Relaxed point defects in KSnP (P63mc)

Each is one defect in a periodic cell, named by the atoms that it adds and removes. Nearby atoms may have rearranged, and its site needn't be the most stable one. Unless it was free, the lattice is the bulk crystal's, which may come from another functional.

P in place of one K atom (K17P19Sn18, charge -1, atomic moments summing to 0.5 μB), loosely relaxed in r2SCAN+rVV10:
54
Lattice="11.9219 0 0 5.961 10.3247 0 0 0 12.8702" pbc="T T T"
K 8.33 0.08 0.001
K 11.895 6.963 0.043
K 2.026 3.445 0.055
K 9.816 3.529 0.053
Sn 11.924 2.274 2.829
Sn 4.003 2.287 2.908
Sn 7.931 2.305 2.912
Sn 5.976 5.696 2.928
Sn 13.911 5.74 2.944
Sn 7.986 9.097 2.911
Sn 15.906 9.1 2.892
Sn 11.937 9.179 2.94
Sn 9.945 5.76 2.956
P 1.983 1.118 4.109
P 9.949 1.112 4.102
P 5.968 1.16 4.215
P 3.977 4.569 4.206
P 7.966 4.577 4.224
P 11.931 4.561 4.199
P 5.976 7.995 4.195
P 13.901 8.01 4.241
P 9.981 8.021 4.266
K 3.993 0.005 6.414
K 1.997 3.406 6.429
K 9.967 3.394 6.438
K 3.979 6.882 6.433
K 7.986 6.892 6.448
K 5.979 10.316 6.381
K 13.926 10.315 6.408
K 5.973 3.47 6.469
K 11.962 6.819 6.476
Sn 5.959 7.958 9.239
Sn 2.003 1.096 9.309
Sn 5.976 1.124 9.33
Sn 9.938 1.055 9.321
Sn 3.93 4.576 9.341
Sn 7.982 4.589 9.326
Sn 10.055 8.007 9.291
Sn 13.844 7.981 9.335
Sn 11.907 4.431 9.575
P 7.985 9.091 10.437
P 15.902 9.079 10.519
P 3.971 2.27 10.579
P 7.979 2.284 10.566
P 5.957 5.694 10.576
P 13.901 5.711 10.693
P 9.921 5.762 10.66
P 11.937 9.223 10.681
P 11.93 1.962 10.795
P 11.8 1.041 12.767
K 5.949 3.346 12.823
K 7.779 7.049 12.836
K 3.555 0.057 12.853
K 4.045 6.967 12.861

P in place of one K atom (K17P19Sn18, charge -3, atomic moments summing to 0.5 μB), loosely relaxed in r2SCAN+rVV10:
54
Lattice="11.9219 0 0 5.961 10.3247 0 0 0 12.8702" pbc="T T T"
K 3.709 0.013 0.016
K 8.151 0.005 0.016
K 13.736 3.166 0.009
K 5.955 3.414 0.023
K 11.905 6.863 0.043
K 15.943 6.972 0.01
P 11.878 0.421 0.955
Sn 16.098 9.323 2.632
Sn 7.903 9.227 2.755
Sn 11.915 2.156 2.881
Sn 3.973 2.287 2.918
Sn 7.979 2.293 2.928
Sn 5.975 5.746 2.901
Sn 9.969 5.787 2.963
Sn 13.886 5.792 2.961
Sn 11.945 9.108 2.986
P 5.974 8.068 4.099
P 2.031 1.112 4.203
P 9.914 1.107 4.214
P 5.97 1.159 4.176
P 3.988 4.594 4.175
P 7.955 4.605 4.19
P 11.936 4.583 4.218
P 9.958 8.033 4.278
P 13.884 8.004 4.279
K 5.979 3.446 6.404
K 9.953 3.449 6.396
K 2.004 3.464 6.389
K 7.954 6.925 6.378
K 11.91 6.871 6.45
K 15.906 6.923 6.36
K 5.984 10.317 6.374
K 10.002 10.303 6.418
K 13.883 10.278 6.409
Sn 2.013 1.132 9.256
Sn 9.911 1.116 9.265
Sn 3.96 4.586 9.334
Sn 7.956 4.58 9.33
Sn 11.921 4.637 9.269
Sn 5.952 8.011 9.279
Sn 9.946 8.01 9.326
Sn 13.891 8.005 9.337
Sn 5.958 1.126 9.351
P 11.92 2.302 10.428
P 7.924 9.176 10.53
P 3.967 2.293 10.604
P 7.951 2.286 10.598
P 5.958 5.728 10.592
P 9.927 5.71 10.632
P 13.907 5.706 10.644
P 15.912 9.163 10.556
P 11.912 9.182 10.662
K 10.075 3.169 12.867
K 7.842 7.016 12.86

P in place of one K atom (K17P19Sn18, charge +1, atomic moments summing to 0.5 μB), loosely relaxed in r2SCAN+rVV10:
54
Lattice="11.9219 0 0 5.961 10.3247 0 0 0 12.8702" pbc="T T T"
K 1.899 3.29 0.09
K 9.988 3.304 0.086
K 5.942 3.413 0.077
K 4.063 7.018 0.085
K 7.848 7.032 0.055
K 9.73 10.305 0.056
K 14.084 10.313 0.076
K 11.917 6.878 0.194
Sn 3.978 2.295 2.947
Sn 11.917 2.278 2.918
Sn 5.976 5.732 2.945
Sn 9.913 5.729 2.93
Sn 13.937 5.73 2.928
Sn 7.913 9.196 2.917
Sn 11.921 9.22 2.923
Sn 15.93 9.203 2.919
Sn 7.946 2.304 2.959
P 1.98 1.151 4.201
P 5.96 1.167 4.225
P 9.941 1.153 4.214
P 3.992 4.587 4.21
P 7.945 4.589 4.232
P 11.925 4.589 4.178
P 5.961 8.034 4.21
P 13.919 8.05 4.167
P 9.921 8.052 4.167
K 11.931 6.91 6.252
K 0.011 0.007 6.438
K 9.977 3.493 6.406
K 13.91 3.498 6.387
K 8.012 6.894 6.398
K 15.855 6.886 6.389
K 9.962 10.315 6.405
K 13.901 10.312 6.403
K 5.973 3.462 6.49
Sn 2.07 1.242 9.235
Sn 5.945 7.853 9.22
Sn 9.834 1.212 9.264
Sn 5.962 1.09 9.403
Sn 3.932 4.601 9.407
Sn 8.01 4.603 9.402
Sn 11.956 4.927 9.402
Sn 10.249 7.878 9.401
Sn 13.626 7.858 9.4
P 7.742 9.279 10.504
P 11.92 2.013 10.65
P 3.966 2.283 10.646
P 16.099 9.262 10.554
P 7.943 2.29 10.655
P 5.969 5.709 10.651
P 9.933 5.731 10.821
P 13.946 5.725 10.839
P 11.936 9.208 10.833
P 5.972 10.251 11.494

K in place of one P atom (K19P17Sn18, charge +2), relaxed in r2SCAN+rVV10:
54
Lattice="11.9219 0 0 5.961 10.3247 0 0 0 12.8702" pbc="T T T"
K 7.937 0.008 0.041
K 11.898 6.896 0.035
K 9.944 10.314 0.054
K 9.684 3.595 0.179
K 2.266 3.656 0.308
K 5.944 9.959 0.323
Sn 11.932 2.303 2.818
Sn 4.008 2.306 2.894
Sn 7.94 2.329 2.88
Sn 5.949 5.734 2.885
Sn 9.916 5.744 2.894
Sn 13.928 5.782 2.919
Sn 7.981 9.135 2.915
Sn 15.879 9.136 2.921
Sn 11.945 9.178 2.891
P 1.977 1.157 4.096
P 5.983 1.175 4.129
P 9.958 1.164 4.087
P 11.925 4.575 4.107
P 3.972 4.592 4.176
P 7.939 4.604 4.169
P 5.968 8.022 4.172
P 9.96 8.009 4.152
P 13.911 8.032 4.192
K 7.914 0.011 6.241
K 10.029 10.302 6.175
K 11.94 6.945 6.297
K 11.928 0.018 6.378
K 9.942 3.443 6.381
K 13.895 3.433 6.39
K 5.969 3.455 6.406
K 3.998 6.893 6.423
K 7.974 6.911 6.412
Sn 2.481 0.815 9.041
Sn 9.607 0.97 9.093
Sn 11.839 4.961 9.144
Sn 3.923 4.566 9.31
Sn 7.925 4.607 9.321
Sn 5.9 1.141 9.367
Sn 5.959 8.051 9.351
Sn 9.933 8.085 9.382
Sn 13.923 8.099 9.367
P 3.804 2.3 10.65
P 8.024 2.295 10.589
P 5.912 5.728 10.607
P 9.918 5.731 10.635
P 13.817 5.654 10.599
P 7.902 9.249 10.682
P 11.928 9.196 10.66
P 15.955 9.301 10.659
K 12.151 2.132 11.064
K 5.95 3.39 12.819
K 7.919 6.874 12.847
K 15.827 6.899 12.819

K in place of one P atom (K19P17Sn18, charge -2), relaxed in r2SCAN+rVV10:
54
Lattice="11.9219 0 0 5.961 10.3247 0 0 0 12.8702" pbc="T T T"
K 2.082 3.448 0.11
K 9.841 3.539 0.248
K 6.003 10.197 0.185
Sn 3.945 2.338 2.905
Sn 7.937 2.332 2.906
Sn 11.923 2.284 2.899
Sn 5.961 5.741 2.95
Sn 9.902 5.747 2.925
Sn 13.932 5.699 2.888
Sn 7.922 9.177 2.936
Sn 11.922 9.188 2.864
Sn 15.932 9.157 2.903
P 5.938 1.185 4.122
P 13.929 8.003 4.109
P 9.927 1.149 4.164
P 1.97 1.164 4.201
P 3.97 4.599 4.248
P 11.916 4.573 4.163
P 9.925 8.04 4.151
P 7.945 4.596 4.255
P 5.96 8.037 4.26
K 11.927 7.018 6.228
K 13.762 10.269 6.181
K 10.045 10.292 6.293
K 11.927 0.07 6.591
K 5.971 3.432 6.578
K 9.981 3.415 6.577
K 13.89 3.444 6.597
K 7.989 6.925 6.583
K 15.886 6.924 6.58
Sn 9.212 0.683 8.965
Sn 11.964 5.322 9.016
Sn 2.492 0.906 9.099
Sn 5.973 1.101 9.328
Sn 13.851 7.998 9.333
Sn 8.051 4.543 9.435
Sn 9.953 8.027 9.389
Sn 5.981 8.113 9.441
Sn 3.94 4.541 9.452
K 11.634 2.298 10.427
P 5.994 5.731 10.623
P 11.917 9.171 10.624
P 3.955 2.268 10.718
P 8.181 2.318 10.712
P 10.024 5.631 10.701
P 13.869 5.628 10.721
P 7.927 9.267 10.689
P 16.022 9.308 10.717
K 6.013 3.383 12.747
K 7.992 6.9 12.745
K 15.881 6.899 12.74
K 11.93 6.889 12.834
K 13.917 10.314 12.806
K 9.944 10.293 12.851

K in place of one P atom (K19P17Sn18, charge +1, atomic moments summing to 0.5 μB), relaxed in r2SCAN+rVV10:
54
Lattice="11.9219 0 0 5.961 10.3247 0 0 0 12.8702" pbc="T T T"
K 7.932 0.003 0.019
K 11.884 6.898 0.022
K 9.924 10.304 0.027
K 9.743 3.546 0.195
K 2.244 3.624 0.296
K 5.941 10.042 0.284
Sn 11.936 2.299 2.826
Sn 4.01 2.307 2.897
Sn 7.944 2.331 2.879
Sn 5.952 5.73 2.897
Sn 9.918 5.744 2.89
Sn 13.928 5.778 2.915
Sn 7.965 9.143 2.9
Sn 15.897 9.145 2.906
Sn 11.946 9.18 2.878
P 1.983 1.156 4.109
P 5.988 1.173 4.129
P 9.958 1.164 4.102
P 11.927 4.571 4.116
P 9.948 8.02 4.138
P 3.969 4.591 4.19
P 7.945 4.602 4.186
P 5.969 8.022 4.186
P 13.925 8.043 4.177
K 10.054 10.298 6.198
K 7.907 0.005 6.267
K 11.939 6.971 6.264
K 11.935 0.026 6.415
K 9.959 3.447 6.429
K 13.886 3.427 6.456
K 5.97 3.455 6.451
K 3.987 6.902 6.464
K 7.984 6.915 6.458
Sn 2.494 0.769 9.011
Sn 9.574 0.933 9.094
Sn 11.842 5.117 9.084
Sn 3.907 4.562 9.333
Sn 7.956 4.586 9.349
Sn 5.901 1.153 9.372
Sn 9.92 8.038 9.39
Sn 13.905 8.03 9.388
Sn 5.954 8.056 9.362
P 3.808 2.285 10.634
P 8.052 2.293 10.62
P 13.821 5.65 10.637
P 5.916 5.716 10.6
P 11.912 9.187 10.645
P 9.921 5.691 10.683
P 7.879 9.235 10.687
P 15.954 9.282 10.66
K 12.119 2.262 10.815
K 5.949 3.377 12.787
K 7.912 6.871 12.828
K 15.836 6.905 12.802

K in place of one P atom (K19P17Sn18, charge -1, atomic moments summing to 0.5 μB), relaxed in r2SCAN+rVV10:
54
Lattice="11.9219 0 0 5.961 10.3247 0 0 0 12.8702" pbc="T T T"
K 2.107 3.469 0.128
K 6.011 10.188 0.209
K 9.788 3.55 0.274
Sn 3.955 2.339 2.911
Sn 7.935 2.331 2.914
Sn 11.92 2.297 2.9
Sn 13.934 5.703 2.896
Sn 9.908 5.753 2.928
Sn 7.927 9.17 2.932
Sn 11.915 9.182 2.861
Sn 15.93 9.155 2.901
Sn 5.964 5.741 2.95
P 5.941 1.176 4.122
P 13.925 8.011 4.106
P 9.934 1.149 4.159
P 1.971 1.166 4.183
P 3.971 4.6 4.246
P 7.95 4.597 4.248
P 11.919 4.578 4.166
P 9.92 8.041 4.156
P 5.96 8.036 4.252
K 11.925 7.02 6.218
K 13.787 10.272 6.199
K 10.038 10.294 6.286
K 5.975 3.436 6.544
K 9.983 3.426 6.547
K 11.94 0.054 6.552
K 13.889 3.44 6.581
K 7.982 6.918 6.562
K 15.885 6.926 6.559
Sn 9.301 0.707 9.02
Sn 11.952 5.31 9.001
Sn 2.456 0.879 9.095
Sn 5.911 1.123 9.37
Sn 8.043 4.541 9.406
Sn 3.964 4.558 9.417
Sn 13.824 7.945 9.357
Sn 9.944 8.016 9.387
Sn 5.978 8.104 9.427
K 11.694 2.346 10.481
P 6.001 5.728 10.617
P 11.91 9.169 10.638
P 3.92 2.283 10.688
P 8.171 2.298 10.691
P 10.017 5.622 10.688
P 13.885 5.632 10.693
P 7.917 9.254 10.694
P 16.031 9.313 10.732
K 6.001 3.385 12.76
K 7.993 6.897 12.763
K 11.927 6.883 12.841
K 15.893 6.898 12.761
K 13.914 10.306 12.836
K 9.94 10.296 12.861

K in place of one Sn atom (K19P18Sn17, charge -1), relaxed in r2SCAN+rVV10:
54
Lattice="11.9219 0 0 5.961 10.3247 0 0 0 12.8702" pbc="T T T"
K 11.908 6.883 0.012
K 9.928 10.31 0.008
K 13.902 10.318 0.018
K 5.951 3.387 0.109
K 7.977 6.894 0.118
K 15.841 6.898 0.117
K 11.858 2.26 2.516
Sn 3.889 2.248 2.918
Sn 5.973 5.749 2.903
Sn 13.82 5.679 2.927
Sn 11.918 9.172 2.853
Sn 8.049 2.245 2.954
Sn 10.03 5.692 2.956
Sn 7.958 9.281 2.954
Sn 15.906 9.297 2.964
P 5.956 1.171 4.066
P 3.971 4.587 4.125
P 9.929 8.025 4.103
P 13.928 8.011 4.068
P 7.956 4.591 4.157
P 5.968 8.046 4.167
P 2.11 1.102 4.324
P 11.934 4.723 4.34
P 9.785 1.073 4.399
K 5.975 3.429 6.344
K 15.893 6.903 6.348
K 11.943 0.047 6.395
K 1.994 3.449 6.391
K 9.965 3.448 6.404
K 7.982 6.904 6.366
K 11.939 7.01 6.407
K 13.772 10.239 6.431
K 10.036 10.284 6.402
Sn 5.957 1.151 9.322
Sn 7.919 4.611 9.349
Sn 5.965 7.99 9.346
Sn 9.95 8.036 9.315
Sn 13.91 8.022 9.323
Sn 1.928 1.18 9.43
Sn 9.981 1.171 9.429
Sn 11.924 4.514 9.433
Sn 4 4.604 9.351
P 3.995 2.296 10.618
P 7.921 2.303 10.618
P 9.92 5.771 10.614
P 13.92 5.756 10.622
P 7.969 9.144 10.611
P 15.885 9.148 10.617
P 11.93 9.186 10.601
P 5.958 5.735 10.694
P 11.915 2.286 10.875
K 2.163 3.542 12.831
K 9.731 3.56 12.825
K 5.965 10.073 12.826

P in place of one Sn atom (K38P39Sn37, charge +1), relaxed in r2SCAN+rVV10:
114
Lattice="-3.974 -6.8831 12.8702 -9.9349 -3.4416 -12.8702 1.987 -17.2078 0" pbc="T T T"
K -7.946 -20.626 -12.864
Sn -7.947 -11.498 -9.967
Sn -9.921 -8.044 -9.953
Sn -8.013 -4.565 -9.983
P -7.943 -18.352 -9.765
P -6.179 -19.37 -8.764
P -7.945 -16.314 -8.765
P -9.912 -12.69 -8.693
P -5.986 -12.689 -8.697
P -7.935 -9.202 -8.685
P -9.927 -5.743 -8.661
K -7.946 -13.87 -6.457
K -6.05 -3.381 -6.455
K -7.946 -20.68 -6.355
K -9.963 -17.185 -6.356
K -5.925 -17.183 -6.357
K -3.943 -13.737 -6.419
K -9.906 -10.367 -6.428
K -5.948 -10.369 -6.44
K -11.918 -6.914 -6.414
K -7.936 -6.917 -6.418
Sn -7.951 -22.956 -3.507
Sn -9.94 -19.511 -3.503
Sn -5.96 -19.502 -3.512
Sn -11.931 -16.056 -3.517
Sn -7.95 -16.06 -3.512
Sn -3.959 -16.054 -3.509
Sn -9.934 -12.623 -3.521
Sn -5.97 -12.628 -3.531
Sn -1.979 -12.618 -3.521
Sn -11.917 -9.185 -3.514
Sn -7.95 -9.183 -3.52
Sn -3.977 -9.177 -3.538
Sn -5.964 -5.729 -3.528
Sn -3.98 -2.294 -3.521
P -7.948 -18.357 -2.25
P -7.945 -11.478 -2.251
P -3.979 -11.473 -2.268
P -5.959 -8.029 -2.261
P -1.985 -8.035 -2.266
P -3.977 -4.59 -2.252
P -9.934 -21.804 -2.232
P -5.959 -21.796 -2.249
P -11.924 -18.353 -2.247
P -3.974 -18.356 -2.246
P -9.935 -14.915 -2.246
P -5.959 -14.917 -2.249
P -1.976 -14.906 -2.234
P -11.924 -11.478 -2.245
P -9.935 -8.038 -2.235
P -1.989 -1.143 -2.246
K -9.963 -24.114 0.016
K -7.942 -20.652 -0.006
K -3.971 -20.654 0.002
K -11.925 -20.637 -0.003
K -9.939 -17.21 -0.001
K -5.965 -17.213 -0.001
K -2.001 -17.212 -0.003
K -11.934 -13.773 -0.011
K -7.944 -13.772 -0.001
K -3.976 -13.758 -0.015
K 0.033 -13.783 0.018
K -9.928 -10.338 -0.006
K -5.959 -10.324 -0.011
K -1.998 -10.332 -0.022
K -7.949 -6.878 -0.015
K -3.97 -6.891 -0.01
K -0.011 -6.89 -0.006
K -1.985 -3.444 -0.015
Sn -7.998 -25.182 2.888
Sn -9.914 -21.865 2.888
Sn -5.947 -21.777 2.918
Sn -7.953 -18.372 2.915
Sn -3.943 -18.34 2.908
Sn 0.076 -18.333 2.893
Sn -9.945 -14.893 2.914
Sn -5.931 -14.907 2.917
Sn -1.931 -14.86 2.89
Sn -7.967 -11.455 2.904
Sn -3.991 -11.469 2.916
Sn -0.016 -11.539 2.889
Sn -1.992 -8.068 2.919
Sn -5.987 -8 2.919
Sn -3.928 -4.575 2.92
P 0.223 -15.931 4.107
P -7.938 -22.934 4.207
P -5.943 -19.479 4.186
P -1.93 -19.447 4.179
P -7.945 -16.056 4.179
P -3.893 -16.048 4.179
P -9.981 -12.557 4.176
P -5.985 -12.613 4.187
P -1.995 -12.612 4.207
P -8.021 -9.157 4.174
P -4.008 -9.18 4.192
P -1.961 -5.766 4.194
P -5.943 -5.7 4.192
K -3.935 -20.602 6.438
K -5.92 -17.174 6.431
K -1.883 -17.153 6.416
K -7.986 -13.751 6.431
K -6.014 -10.314 6.437
K -3.97 -6.883 6.448
K -5.927 -24.072 6.45
K -4.002 -13.753 6.453
K -2.012 -10.3 6.455
Sn -3.965 -16.071 9.345
Sn -5.969 -12.618 9.342
Sn -3.974 -22.938 9.354
Sn -1.983 -19.497 9.356
Sn -3.983 -9.177 9.351
P -1.982 -21.798 10.625
P -3.968 -18.359 10.63
P -3.981 -11.474 10.62

One interstitial Sn atom (K38P38Sn39, charge +2), relaxed in r2SCAN+rVV10:
115
Lattice="-3.974 -6.8831 12.8702 -9.9349 -3.4416 -12.8702 1.987 -17.2078 0" pbc="T T T"
Sn -7.941 -11.479 -9.99
Sn -9.941 -8.07 -9.971
Sn -8.111 -18.25 -9.683
Sn -7.941 -4.778 -9.686
P -9.93 -12.603 -8.699
P -5.945 -12.629 -8.726
P -7.943 -9.193 -8.7
P -7.947 -15.951 -8.613
P -10.007 -5.795 -8.611
P -5.958 -19.497 -8.53
K -5.947 -10.325 -6.452
K -9.968 -17.15 -6.397
K -7.933 -13.666 -6.393
K -3.925 -13.684 -6.413
K -9.946 -10.311 -6.431
K -7.935 -6.931 -6.39
K -5.904 -3.493 -6.367
K -8.015 -20.687 -6.342
K -5.952 -17.125 -6.33
Sn -7.924 -22.962 -3.563
Sn -5.976 -19.514 -3.559
Sn -9.957 -19.413 -3.611
Sn -7.951 -16.032 -3.552
Sn -5.878 -12.654 -3.597
Sn -9.952 -12.641 -3.565
Sn -7.933 -9.178 -3.553
Sn -4.029 -2.342 -3.598
Sn -3.95 -16.066 -3.547
Sn -1.957 -12.617 -3.543
Sn -11.923 -9.189 -3.503
Sn -3.977 -9.188 -3.539
Sn -5.965 -5.77 -3.542
P -9.931 -21.713 -2.395
P -7.877 -11.528 -2.379
P -2.049 -1.183 -2.383
P -5.959 -21.805 -2.277
P -3.985 -18.375 -2.299
P -11.935 -18.335 -2.289
P -7.955 -18.337 -2.309
P -9.94 -14.911 -2.267
P -5.938 -14.92 -2.291
P -1.975 -14.912 -2.267
P -3.948 -11.482 -2.279
P -5.962 -8.05 -2.256
P -9.923 -8.037 -2.254
P -1.992 -8.036 -2.268
P -3.981 -4.607 -2.285
P -11.919 -11.491 -2.25
K -9.939 -23.822 -0.266
K -9.707 -10.471 -0.253
K -0.224 -0.129 -0.252
K -11.923 -20.607 -0.052
K -7.937 -20.609 -0.068
K -9.937 -17.224 -0.052
K -5.961 -17.213 -0.051
K -2.026 -17.227 -0.064
K -7.919 -13.801 -0.055
K -5.926 -10.349 -0.052
K -3.964 -20.654 -0.042
K -11.928 -13.792 -0.008
K -3.982 -13.769 -0.04
K -0.015 -13.757 -0.013
K -1.992 -10.318 -0.029
K -7.936 -6.88 -0.014
K -3.966 -6.886 -0.034
K -0.009 -6.895 -0.034
K -2.019 -3.463 -0.049
Sn -9.926 -26.374 1.672
Sn -9.923 -21.801 2.887
Sn -5.926 -21.769 2.891
Sn -7.932 -18.356 2.867
Sn -3.957 -18.337 2.866
Sn 0.017 -18.347 2.894
Sn -9.924 -14.955 2.89
Sn -5.968 -14.913 2.873
Sn -2.018 -14.902 2.892
Sn -7.945 -11.467 2.888
Sn -3.977 -11.462 2.879
Sn -0.017 -11.438 2.896
Sn -5.916 -8.016 2.892
Sn -1.98 -8.025 2.888
Sn -3.957 -4.582 2.884
Sn -7.77 -25.139 3.19
P -5.937 -19.483 4.148
P -1.968 -19.485 4.149
P -5.969 -12.614 4.15
P -7.941 -16.074 4.159
P -3.988 -16.055 4.16
P -9.846 -12.683 4.249
P -1.994 -12.611 4.16
P -3.961 -9.178 4.168
P -5.944 -5.728 4.167
P -1.992 -5.74 4.176
P -7.929 -22.843 4.257
P -0.088 -16.098 4.258
P -7.845 -9.218 4.256
K -3.964 -20.643 6.402
K -5.964 -17.205 6.43
K -3.961 -13.764 6.419
K -1.969 -10.32 6.415
K -3.972 -6.895 6.437
K -5.907 -24.069 6.493
K -0.065 -20.692 6.489
K -2.065 -17.232 6.479
K -7.868 -13.816 6.483
K -5.875 -10.368 6.485
Sn -3.976 -22.918 9.307
Sn -2.017 -19.502 9.314
Sn -3.988 -16.058 9.327
Sn -5.951 -12.628 9.337
Sn -2.008 -12.596 9.325
Sn -3.957 -9.199 9.314
P -1.993 -21.791 10.616
P -3.964 -18.347 10.614
P -3.98 -11.466 10.618

Sn in place of one K atom (K37P38Sn39, charge +1), relaxed in r2SCAN+rVV10:
114
Lattice="-3.974 -6.8831 12.8702 -9.9349 -3.4416 -12.8702 1.987 -17.2078 0" pbc="T T T"
Sn -7.953 -18.368 -9.988
Sn -9.937 -8.04 -9.961
Sn -7.968 -4.572 -9.996
Sn -7.954 -11.472 -9.948
P -5.969 -19.498 -8.721
P -7.955 -16.062 -8.696
P -9.94 -12.619 -8.673
P -5.97 -12.619 -8.678
P -7.951 -9.173 -8.683
P -9.937 -5.724 -8.723
K -7.944 -20.639 -6.451
K -9.935 -17.22 -6.451
K -9.915 -10.324 -6.451
K -11.905 -6.861 -6.464
K -7.953 -6.872 -6.45
K -5.984 -3.435 -6.45
K -5.969 -17.205 -6.447
K -7.955 -13.782 -6.44
K -3.976 -13.75 -6.435
K -5.955 -10.32 -6.437
Sn -11.889 -9.156 -3.565
Sn -7.959 -22.947 -3.513
Sn -9.953 -19.511 -3.512
Sn -5.965 -19.512 -3.515
Sn -11.927 -16.065 -3.511
Sn -7.953 -16.063 -3.515
Sn -3.979 -16.07 -3.512
Sn -5.977 -12.636 -3.512
Sn -1.994 -12.626 -3.513
Sn -7.956 -9.179 -3.513
Sn -3.98 -9.18 -3.523
Sn -5.973 -5.727 -3.514
Sn -9.963 -12.612 -3.419
Sn -3.964 -2.295 -3.419
P -9.94 -21.811 -2.219
P -5.972 -21.799 -2.237
P -11.924 -18.359 -2.234
P -7.956 -18.364 -2.247
P -3.978 -18.359 -2.22
P -9.945 -14.917 -2.221
P -5.966 -14.926 -2.238
P -1.99 -14.922 -2.231
P -7.959 -11.469 -2.221
P -3.986 -11.478 -2.245
P -12.035 -11.414 -2.217
P -9.944 -8.035 -2.233
P -5.964 -8.027 -2.247
P -1.983 -8.044 -2.247
P -3.973 -4.6 -2.215
P -1.89 -1.096 -2.231
K -9.96 -24.149 0.045
K -11.93 -20.653 0.03
K -7.955 -20.655 0.023
K -3.985 -20.655 0.031
K -9.942 -17.216 0.021
K -5.974 -17.215 0.019
K -1.946 -17.211 0.039
K -7.946 -13.771 0.029
K -3.987 -13.774 0.015
K 0.008 -13.826 0.046
K -11.962 -13.734 0.043
K -9.995 -10.319 0.041
K -5.974 -10.322 0.017
K -2 -10.338 0.02
K -7.951 -6.883 0.018
K -3.969 -6.901 0.02
K -0.008 -6.892 0.018
K -1.962 -3.415 0.042
Sn -7.936 -25.221 2.913
Sn -9.938 -21.794 2.916
Sn -5.965 -21.788 2.923
Sn -7.959 -18.351 2.919
Sn 0.007 -18.35 2.877
Sn -3.976 -18.348 2.922
Sn -9.944 -14.906 2.912
Sn -5.968 -14.91 2.916
Sn -2.006 -14.907 2.911
Sn -7.956 -11.461 2.916
Sn -3.981 -11.47 2.921
Sn -0.009 -11.469 2.921
Sn -5.964 -8.025 2.931
Sn -1.989 -8.028 2.925
Sn -3.974 -4.583 2.921
P -0.002 -16.067 4.146
P -7.955 -22.935 4.193
P -5.968 -19.491 4.188
P -1.987 -19.493 4.187
P -7.958 -16.053 4.182
P -3.983 -16.057 4.191
P -9.948 -12.609 4.171
P -5.974 -12.618 4.186
P -1.995 -12.622 4.19
P -7.956 -9.173 4.2
P -3.977 -9.177 4.196
P -5.964 -5.726 4.194
P -1.988 -5.732 4.195
K -5.976 -24.079 6.418
K -3.987 -20.623 6.415
K -5.975 -17.19 6.432
K -1.984 -17.191 6.424
K -7.963 -13.765 6.427
K -3.988 -13.764 6.432
K -5.971 -10.338 6.415
K -1.981 -10.338 6.418
K -3.973 -6.878 6.421
Sn -4.023 -22.92 9.309
Sn -3.977 -9.236 9.306
Sn -1.994 -19.539 9.45
Sn -3.963 -16.072 9.357
Sn -5.967 -12.625 9.358
P -3.977 -11.475 10.64
P -1.992 -21.926 10.655
P -3.981 -18.372 10.651
Sn -3.989 -6.897 12.418
